Relaxed structures from a DFT study of the Co vacancy at the prismatic ⟨a⟩ edge dislocation in Co (P63/mmc)

They can include metastable forms and reference structures, such as a clean host or a free molecule. Learned potentials proposed many of the starting structures, and made any amorphous part.

The defect in the dipole's cell (Co647, net moment 1072.1 μB), relaxed in RPBE with the first 414 atoms held:
647
Lattice="34.2018 0 0 1.196 26.1624 0 0 0 8.156" pbc="T T T"
Co 28.325 1.156 0.001
Co 30.947 1.248 0.001
Co 17.907 1.325 0.001
Co 15.282 1.448 0.001
Co 33.582 1.363 0.001
Co 2.027 1.491 0.001
Co 4.681 1.609 0.001
Co 12.645 1.569 0.001
Co 7.336 1.68 0.001
Co 10.004 1.654 0.001
Co 21.863 3.33 0.001
Co 24.433 3.286 0.001
Co 27.003 3.29 0.001
Co 29.584 3.343 0.001
Co 19.279 3.416 0.001
Co 32.184 3.433 0.001
Co 0.604 3.548 0.001
Co 16.681 3.523 0.001
Co 14.055 3.643 0.001
Co 3.256 3.677 0.001
Co 5.948 3.788 0.001
Co 8.689 3.794 0.001
Co 11.393 3.764 0.001
Co 20.625 5.539 0.001
Co 23.17 5.476 0.001
Co 25.712 5.454 0
Co 28.258 5.478 0
Co 30.814 5.542 0
Co 18.069 5.632 0.001
Co 33.387 5.639 0
Co 15.489 5.74 0.001
Co 1.791 5.756 0
Co 4.462 5.893 0
Co 12.86 5.859 0.001
Co 7.307 5.96 0.001
Co 10.089 5.976 0.001
Co 24.451 7.643 0
Co 26.961 7.641 0
Co 21.945 7.691 0.001
Co 29.471 7.686 0
Co 19.448 7.778 0.001
Co 31.973 7.774 0
Co 16.964 7.889 0.001
Co 34.456 7.896 0.001
Co 14.511 8.026 0.001
Co 2.693 8.055 0.001
Co 12.108 8.194 0.001
Co 5.075 8.252 0.001
Co 7.418 8.374 0.002
Co 9.756 8.363 0.001
Co 33.101 10.05 0.001
Co 1.332 10.203 0.001
Co 15.864 10.191 0.001
Co 13.442 10.341 0.001
Co 3.75 10.373 0.001
Co 6.172 10.517 0.001
Co 11.025 10.488 0.001
Co 8.597 10.565 0.001
Co 34.24 12.359 0.001
Co 2.466 12.515 0.001
Co 14.72 12.501 0.001
Co 4.905 12.645 0.001
Co 12.286 12.629 0.001
Co 7.365 12.718 0.001
Co 9.833 12.71 0.001
Co 1.202 14.665 0.001
Co 3.648 14.791 0.001
Co 13.531 14.785 0.001
Co 6.114 14.875 0.001
Co 8.594 14.902 0.001
Co 11.071 14.87 0.001
Co 2.369 16.935 0.001
Co 4.845 17.024 0.001
Co 12.322 17.026 0.001
Co 7.337 17.072 0.001
Co 9.833 17.072 0.001
Co 1.031 19.062 0.001
Co 3.535 19.158 0.001
Co 6.054 19.223 0.001
Co 8.577 19.248 0.001
Co 11.097 19.229 0.001
Co 13.61 19.169 0.001
Co 2.163 21.256 0.001
Co 4.732 21.344 0.001
Co 14.95 21.284 0.001
Co 7.291 21.399 0.001
Co 9.845 21.406 0.001
Co 12.396 21.365 0.001
Co 34.966 23.315 0.001
Co 3.377 23.429 0.001
Co 5.975 23.517 0.001
Co 11.141 23.542 0.001
Co 13.726 23.47 0.001
Co 8.561 23.56 0.001
Co 17.711 25.425 0.001
Co 33.546 25.354 0.001
Co 1.986 25.481 0.001
Co 15.089 25.548 0.001
Co 4.62 25.599 0.001
Co 12.473 25.646 0.001
Co 7.243 25.683 0.001
Co 9.857 25.705 0.001
Co 29.657 0.562 2.04
Co 16.566 0.744 2.04
Co 32.291 0.679 2.04
Co 0.731 0.806 2.04
Co 3.376 0.924 2.04
Co 13.939 0.867 2.04
Co 6.025 1.021 2.04
Co 8.662 1.047 2.04
Co 11.309 0.97 2.04
Co 23.138 2.623 2.04
Co 25.718 2.604 2.04
Co 28.304 2.644 2.04
Co 20.552 2.698 2.04
Co 30.901 2.732 2.04
Co 17.96 2.802 2.04
Co 33.513 2.845 2.04
Co 15.352 2.922 2.04
Co 1.942 2.969 2.04
Co 12.724 3.042 2.04
Co 4.597 3.087 2.04
Co 10.064 3.137 2.04
Co 7.308 3.195 2.04
Co 21.884 4.802 2.04
Co 24.435 4.759 2.039
Co 26.988 4.764 2.04
Co 29.547 4.817 2.04
Co 19.329 4.884 2.04
Co 32.116 4.905 2.04
Co 0.498 5.011 2.04
Co 16.766 4.986 2.04
Co 3.113 5.12 2.04
Co 14.178 5.092 2.04
Co 5.794 5.2 2.04
Co 8.76 5.176 2.04
Co 11.54 5.184 2.04
Co 23.183 6.936 2.039
Co 25.704 6.915 2.039
Co 28.227 6.94 2.039
Co 20.671 6.998 2.04
Co 30.746 7.003 2.039
Co 18.172 7.089 2.04
Co 33.251 7.098 2.04
Co 1.523 7.213 2.04
Co 15.695 7.195 2.04
Co 3.937 7.349 2.04
Co 13.263 7.314 2.04
Co 10.896 7.438 2.04
Co 6.281 7.463 2.041
Co 8.582 7.479 2.041
Co 31.914 9.225 2.04
Co 17.037 9.339 2.04
Co 34.367 9.346 2.04
Co 2.593 9.495 2.04
Co 14.605 9.47 2.04
Co 12.192 9.616 2.04
Co 5.001 9.655 2.04
Co 9.791 9.741 2.04
Co 7.399 9.761 2.041
Co 33.081 11.494 2.04
Co 1.31 11.644 2.04
Co 15.879 11.634 2.04
Co 3.734 11.798 2.04
Co 13.454 11.774 2.04
Co 6.161 11.919 2.04
Co 11.028 11.897 2.04
Co 8.596 11.958 2.04
Co 34.246 13.8 2.04
Co 14.705 13.942 2.04
Co 2.472 13.952 2.04
Co 4.911 14.076 2.04
Co 7.362 14.142 2.04
Co 9.819 14.136 2.04
Co 12.267 14.062 2.04
Co 1.183 16.109 2.04
Co 3.635 16.233 2.04
Co 13.528 16.227 2.04
Co 6.105 16.314 2.04
Co 8.584 16.34 2.04
Co 11.061 16.309 2.04
Co 2.308 18.386 2.04
Co 4.811 18.475 2.04
Co 7.321 18.523 2.04
Co 9.83 18.522 2.04
Co 12.336 18.475 2.04
Co 35.093 20.521 2.04
Co 3.465 20.619 2.04
Co 13.654 20.628 2.04
Co 6.022 20.685 2.04
Co 8.568 20.71 2.04
Co 11.11 20.689 2.04
Co 33.674 22.612 2.04
Co 2.094 22.727 2.04
Co 4.695 22.818 2.04
Co 12.416 22.836 2.04
Co 14.999 22.752 2.04
Co 7.276 22.873 2.04
Co 9.846 22.879 2.04
Co 32.25 24.669 2.04
Co 16.37 24.843 2.04
Co 34.897 24.797 2.04
Co 3.33 24.912 2.04
Co 5.953 25.005 2.04
Co 8.555 25.049 2.04
Co 11.148 25.03 2.04
Co 13.756 24.95 2.04
Co 28.325 1.156 4.079
Co 30.947 1.248 4.079
Co 17.907 1.325 4.079
Co 15.282 1.448 4.079
Co 33.582 1.363 4.079
Co 2.027 1.491 4.079
Co 4.681 1.609 4.079
Co 12.645 1.569 4.079
Co 7.336 1.68 4.079
Co 10.004 1.654 4.079
Co 21.863 3.33 4.079
Co 24.433 3.286 4.079
Co 27.003 3.29 4.079
Co 29.584 3.343 4.079
Co 19.279 3.416 4.079
Co 32.184 3.433 4.079
Co 0.604 3.548 4.078
Co 16.681 3.523 4.079
Co 14.055 3.643 4.079
Co 3.256 3.677 4.079
Co 5.948 3.788 4.079
Co 8.689 3.794 4.079
Co 11.393 3.764 4.079
Co 20.625 5.539 4.079
Co 23.17 5.476 4.079
Co 25.712 5.454 4.078
Co 28.258 5.478 4.078
Co 30.814 5.542 4.078
Co 18.069 5.632 4.079
Co 33.387 5.639 4.078
Co 15.489 5.74 4.079
Co 1.791 5.756 4.078
Co 4.462 5.893 4.078
Co 12.86 5.859 4.079
Co 7.307 5.96 4.079
Co 10.089 5.976 4.079
Co 24.451 7.643 4.078
Co 26.961 7.641 4.078
Co 21.945 7.691 4.079
Co 29.471 7.686 4.078
Co 19.448 7.778 4.079
Co 31.973 7.774 4.078
Co 16.964 7.889 4.079
Co 34.456 7.897 4.079
Co 14.511 8.026 4.079
Co 2.693 8.055 4.079
Co 12.108 8.194 4.079
Co 5.075 8.252 4.079
Co 7.418 8.374 4.08
Co 9.756 8.363 4.079
Co 33.101 10.05 4.079
Co 1.332 10.203 4.079
Co 15.864 10.191 4.079
Co 13.442 10.341 4.079
Co 3.75 10.373 4.079
Co 6.172 10.517 4.079
Co 11.025 10.488 4.079
Co 8.597 10.565 4.079
Co 34.24 12.359 4.079
Co 2.466 12.515 4.079
Co 14.72 12.501 4.079
Co 4.905 12.645 4.079
Co 12.286 12.629 4.079
Co 7.365 12.718 4.079
Co 9.833 12.71 4.079
Co 1.202 14.665 4.079
Co 3.648 14.791 4.079
Co 13.531 14.785 4.079
Co 6.114 14.875 4.079
Co 8.594 14.902 4.079
Co 11.071 14.87 4.079
Co 2.369 16.935 4.079
Co 4.845 17.024 4.079
Co 12.322 17.026 4.079
Co 7.337 17.072 4.079
Co 9.833 17.072 4.079
Co 1.031 19.062 4.079
Co 3.535 19.158 4.079
Co 6.054 19.223 4.079
Co 8.577 19.248 4.079
Co 11.097 19.229 4.079
Co 13.61 19.169 4.079
Co 2.163 21.256 4.079
Co 4.732 21.344 4.079
Co 14.95 21.284 4.079
Co 7.291 21.399 4.079
Co 9.845 21.406 4.079
Co 12.396 21.365 4.079
Co 34.966 23.315 4.079
Co 3.377 23.429 4.079
Co 5.975 23.517 4.079
Co 11.141 23.542 4.079
Co 13.726 23.47 4.079
Co 8.561 23.56 4.079
Co 17.711 25.425 4.079
Co 33.546 25.354 4.079
Co 1.986 25.481 4.079
Co 15.089 25.548 4.079
Co 4.62 25.599 4.079
Co 12.473 25.646 4.079
Co 7.243 25.683 4.079
Co 9.857 25.705 4.079
Co 29.657 0.562 6.118
Co 16.566 0.744 6.118
Co 32.291 0.679 6.118
Co 0.731 0.806 6.118
Co 3.376 0.924 6.118
Co 13.939 0.867 6.118
Co 6.025 1.021 6.118
Co 8.662 1.047 6.118
Co 11.309 0.97 6.118
Co 23.138 2.623 6.118
Co 25.718 2.604 6.118
Co 28.304 2.644 6.118
Co 20.552 2.698 6.118
Co 30.901 2.732 6.118
Co 17.96 2.802 6.118
Co 33.513 2.845 6.118
Co 15.352 2.922 6.118
Co 1.942 2.969 6.118
Co 12.724 3.042 6.118
Co 4.597 3.087 6.118
Co 10.064 3.137 6.118
Co 7.308 3.195 6.118
Co 21.884 4.802 6.118
Co 24.435 4.759 6.117
Co 26.988 4.764 6.118
Co 29.547 4.817 6.118
Co 19.329 4.884 6.118
Co 32.116 4.905 6.118
Co 0.498 5.011 6.118
Co 16.766 4.986 6.118
Co 3.113 5.12 6.118
Co 14.178 5.092 6.118
Co 5.794 5.2 6.118
Co 8.76 5.176 6.118
Co 11.54 5.184 6.118
Co 23.183 6.936 6.117
Co 25.704 6.915 6.117
Co 28.227 6.94 6.117
Co 20.671 6.998 6.118
Co 30.746 7.003 6.117
Co 18.172 7.089 6.118
Co 33.251 7.098 6.118
Co 1.523 7.213 6.118
Co 15.695 7.195 6.118
Co 3.937 7.349 6.118
Co 13.263 7.314 6.118
Co 10.896 7.438 6.118
Co 6.281 7.463 6.119
Co 8.582 7.479 6.119
Co 31.914 9.225 6.118
Co 17.037 9.339 6.118
Co 34.367 9.346 6.118
Co 2.593 9.495 6.118
Co 14.605 9.47 6.118
Co 12.192 9.616 6.118
Co 5.001 9.655 6.118
Co 9.791 9.741 6.118
Co 7.399 9.761 6.119
Co 33.081 11.494 6.118
Co 1.31 11.644 6.118
Co 15.879 11.634 6.118
Co 3.734 11.798 6.118
Co 13.454 11.774 6.118
Co 6.161 11.919 6.118
Co 11.028 11.897 6.118
Co 8.596 11.958 6.118
Co 34.246 13.8 6.118
Co 14.705 13.942 6.118
Co 2.472 13.952 6.118
Co 4.911 14.076 6.118
Co 7.362 14.142 6.118
Co 9.819 14.136 6.118
Co 12.267 14.062 6.118
Co 1.183 16.109 6.118
Co 3.635 16.233 6.118
Co 13.528 16.227 6.118
Co 6.105 16.314 6.118
Co 8.584 16.34 6.118
Co 11.061 16.309 6.118
Co 2.308 18.386 6.118
Co 4.811 18.475 6.118
Co 7.321 18.523 6.118
Co 9.83 18.522 6.118
Co 12.336 18.475 6.118
Co 35.093 20.521 6.118
Co 3.465 20.619 6.118
Co 13.654 20.628 6.118
Co 6.022 20.685 6.118
Co 8.568 20.71 6.118
Co 11.11 20.689 6.118
Co 33.674 22.612 6.118
Co 2.094 22.727 6.118
Co 4.695 22.818 6.118
Co 12.416 22.836 6.118
Co 14.999 22.752 6.118
Co 7.276 22.873 6.118
Co 9.846 22.879 6.118
Co 32.25 24.669 6.118
Co 16.37 24.843 6.118
Co 34.897 24.797 6.118
Co 3.33 24.912 6.118
Co 5.953 25.005 6.118
Co 8.555 25.049 6.118
Co 11.148 25.03 6.118
Co 13.756 24.95 6.118
Co 23.131 1.139 0.001
Co 25.726 1.119 0.002
Co 20.522 1.218 0.002
Co 25.7 9.823 0
Co 20.755 9.94 0.001
Co 23.222 9.855 0
Co 28.178 9.851 0
Co 30.648 9.933 0.001
Co 18.301 10.056 0.001
Co 24.465 12.023 0
Co 29.371 12.094 0.002
Co 19.579 12.226 0.002
Co 31.811 12.215 0.002
Co 17.148 12.364 0.002
Co 28.115 14.252 0.005
Co 20.834 14.392 0.005
Co 30.544 14.373 0.002
Co 18.407 14.534 0.001
Co 32.972 14.521 0.002
Co 15.974 14.67 0.001
Co 26.862 16.411 0.001
Co 31.673 16.669 0
Co 17.255 16.829 0.002
Co 34.11 16.815 0.003
Co 14.797 16.942 0.002
Co 27.949 18.703 0.009
Co 21.044 18.836 0.024
Co 30.299 18.813 0.017
Co 32.735 18.942 0.007
Co 18.611 18.965 0.008
Co 16.121 19.078 0.004
Co 22.774 21.009 0.004
Co 25.542 21.013 0.011
Co 31.16 21.035 0
Co 20.133 21.064 0.002
Co 33.777 21.144 0.002
Co 17.531 21.174 0.002
Co 26.984 22.986 0.001
Co 21.574 23.129 0.004
Co 29.681 23.075 0.002
Co 18.944 23.237 0.002
Co 32.333 23.188 0.002
Co 16.327 23.361 0.002
Co 25.625 25.129 0.001
Co 28.259 25.148 0.002
Co 22.975 25.202 0.001
Co 30.903 25.237 0.002
Co 20.343 25.299 0.002
Co 24.489 16.541 0.158
Co 21.807 0.517 2.04
Co 24.422 0.461 2.04
Co 27.035 0.479 2.04
Co 19.192 0.614 2.04
Co 21.958 9.137 2.04
Co 24.449 9.088 2.039
Co 26.948 9.089 2.039
Co 29.439 9.139 2.039
Co 19.488 9.227 2.04
Co 23.209 11.285 2.04
Co 25.692 11.253 2.04
Co 28.171 11.289 2.04
Co 20.75 11.379 2.04
Co 30.634 11.379 2.04
Co 18.309 11.503 2.04
Co 24.447 13.418 2.041
Co 26.912 13.431 2.04
Co 22 13.525 2.04
Co 29.364 13.535 2.04
Co 19.569 13.674 2.04
Co 31.806 13.662 2.04
Co 17.14 13.812 2.04
Co 25.66 15.527 2.041
Co 23.251 15.617 2.041
Co 28.05 15.674 2.04
Co 20.867 15.836 2.04
Co 30.481 15.815 2.04
Co 18.443 15.986 2.04
Co 32.923 15.968 2.04
Co 15.993 16.118 2.04
Co 26.358 17.807 2.04
Co 22.507 17.938 2.04
Co 28.969 17.937 2.04
Co 19.894 18.133 2.04
Co 31.487 18.111 2.04
Co 17.364 18.28 2.04
Co 33.993 18.265 2.04
Co 14.85 18.392 2.04
Co 24.347 19.962 2.04
Co 27.014 20.163 2.041
Co 21.497 20.264 2.04
Co 29.808 20.267 2.04
Co 18.827 20.416 2.04
Co 32.479 20.398 2.04
Co 16.224 20.536 2.04
Co 25.599 22.34 2.04
Co 22.942 22.361 2.04
Co 28.326 22.369 2.04
Co 20.255 22.502 2.04
Co 31.02 22.48 2.04
Co 17.613 22.638 2.04
Co 24.283 24.505 2.04
Co 26.939 24.479 2.04
Co 21.649 24.583 2.04
Co 29.596 24.551 2.04
Co 19.005 24.712 2.04
Co 24.489 16.541 3.924
Co 23.131 1.139 4.079
Co 25.726 1.119 4.078
Co 20.522 1.218 4.078
Co 25.7 9.823 4.079
Co 20.755 9.94 4.079
Co 23.222 9.855 4.079
Co 28.178 9.851 4.079
Co 30.648 9.933 4.078
Co 18.301 10.056 4.079
Co 24.465 12.023 4.08
Co 26.919 12.026 4.081
Co 22.02 12.109 4.081
Co 29.371 12.094 4.078
Co 19.579 12.226 4.078
Co 31.811 12.215 4.078
Co 17.148 12.364 4.079
Co 25.68 14.217 4.095
Co 23.266 14.278 4.093
Co 28.115 14.252 4.075
Co 20.834 14.392 4.075
Co 30.544 14.373 4.077
Co 18.407 14.534 4.079
Co 32.972 14.521 4.078
Co 15.974 14.67 4.079
Co 26.862 16.411 4.08
Co 22.103 16.541 4.087
Co 29.26 16.514 4.081
Co 19.689 16.69 4.084
Co 31.673 16.669 4.079
Co 17.254 16.829 4.078
Co 34.11 16.815 4.077
Co 14.797 16.942 4.078
Co 27.95 18.703 4.072
Co 21.044 18.836 4.056
Co 23.384 18.781 4.137
Co 30.3 18.813 4.063
Co 32.735 18.942 4.073
Co 18.611 18.965 4.072
Co 16.121 19.078 4.077
Co 22.773 21.009 4.076
Co 25.54 21.012 4.07
Co 28.48 20.962 4.085
Co 31.16 21.035 4.08
Co 20.132 21.064 4.078
Co 33.777 21.144 4.078
Co 17.531 21.174 4.078
Co 24.238 23.047 4.083
Co 26.984 22.985 4.08
Co 21.574 23.129 4.076
Co 29.681 23.075 4.078
Co 18.944 23.237 4.078
Co 32.333 23.188 4.078
Co 16.327 23.361 4.078
Co 25.625 25.129 4.079
Co 28.259 25.148 4.078
Co 22.975 25.202 4.079
Co 30.903 25.237 4.078
Co 20.343 25.299 4.078
Co 25.672 18.725 4.175
Co 21.805 0.523 6.118
Co 24.423 0.466 6.118
Co 27.037 0.483 6.118
Co 19.189 0.619 6.118
Co 21.96 9.14 6.118
Co 24.449 9.092 6.117
Co 26.947 9.092 6.117
Co 29.439 9.139 6.117
Co 19.488 9.228 6.118
Co 23.212 11.293 6.118
Co 25.69 11.26 6.118
Co 28.169 11.292 6.118
Co 20.753 11.383 6.118
Co 30.635 11.375 6.118
Co 18.31 11.501 6.118
Co 24.448 13.445 6.119
Co 21.997 13.54 6.118
Co 26.915 13.451 6.119
Co 29.372 13.524 6.118
Co 19.563 13.664 6.118
Co 31.813 13.653 6.118
Co 17.135 13.807 6.118
Co 25.653 15.618 6.119
Co 23.276 15.689 6.119
Co 28.095 15.65 6.118
Co 20.841 15.816 6.118
Co 30.518 15.797 6.118
Co 18.42 15.979 6.118
Co 32.942 15.963 6.118
Co 15.983 16.116 6.118
Co 24.499 17.78 6.119
Co 26.854 17.777 6.118
Co 22.149 17.943 6.118
Co 29.186 17.92 6.118
Co 19.772 18.143 6.118
Co 31.567 18.116 6.118
Co 17.326 18.284 6.118
Co 34.016 18.267 6.118
Co 14.839 18.393 6.118
Co 24.251 20.213 6.118
Co 26.969 20.204 6.118
Co 21.454 20.294 6.118
Co 29.82 20.271 6.118
Co 18.806 20.429 6.118
Co 32.489 20.404 6.118
Co 16.216 20.539 6.118
Co 22.902 22.408 6.118
Co 25.608 22.385 6.118
Co 28.335 22.379 6.118
Co 20.242 22.517 6.118
Co 31.021 22.484 6.118
Co 17.606 22.644 6.118
Co 24.28 24.522 6.118
Co 26.95 24.494 6.118
Co 21.637 24.599 6.118
Co 29.6 24.555 6.118
Co 18.999 24.717 6.118
Co 25.679 14.217 8.142
Co 23.265 14.278 8.144
Co 25.672 18.725 8.061
Co 23.383 18.781 8.1
Co 26.919 12.026 8.155
Co 22.02 12.109 8.155
Co 22.103 16.541 8.15
Co 29.26 16.515 8.155
Co 19.689 16.69 8.152
Co 28.479 20.962 8.151
Co 24.238 23.047 8.153
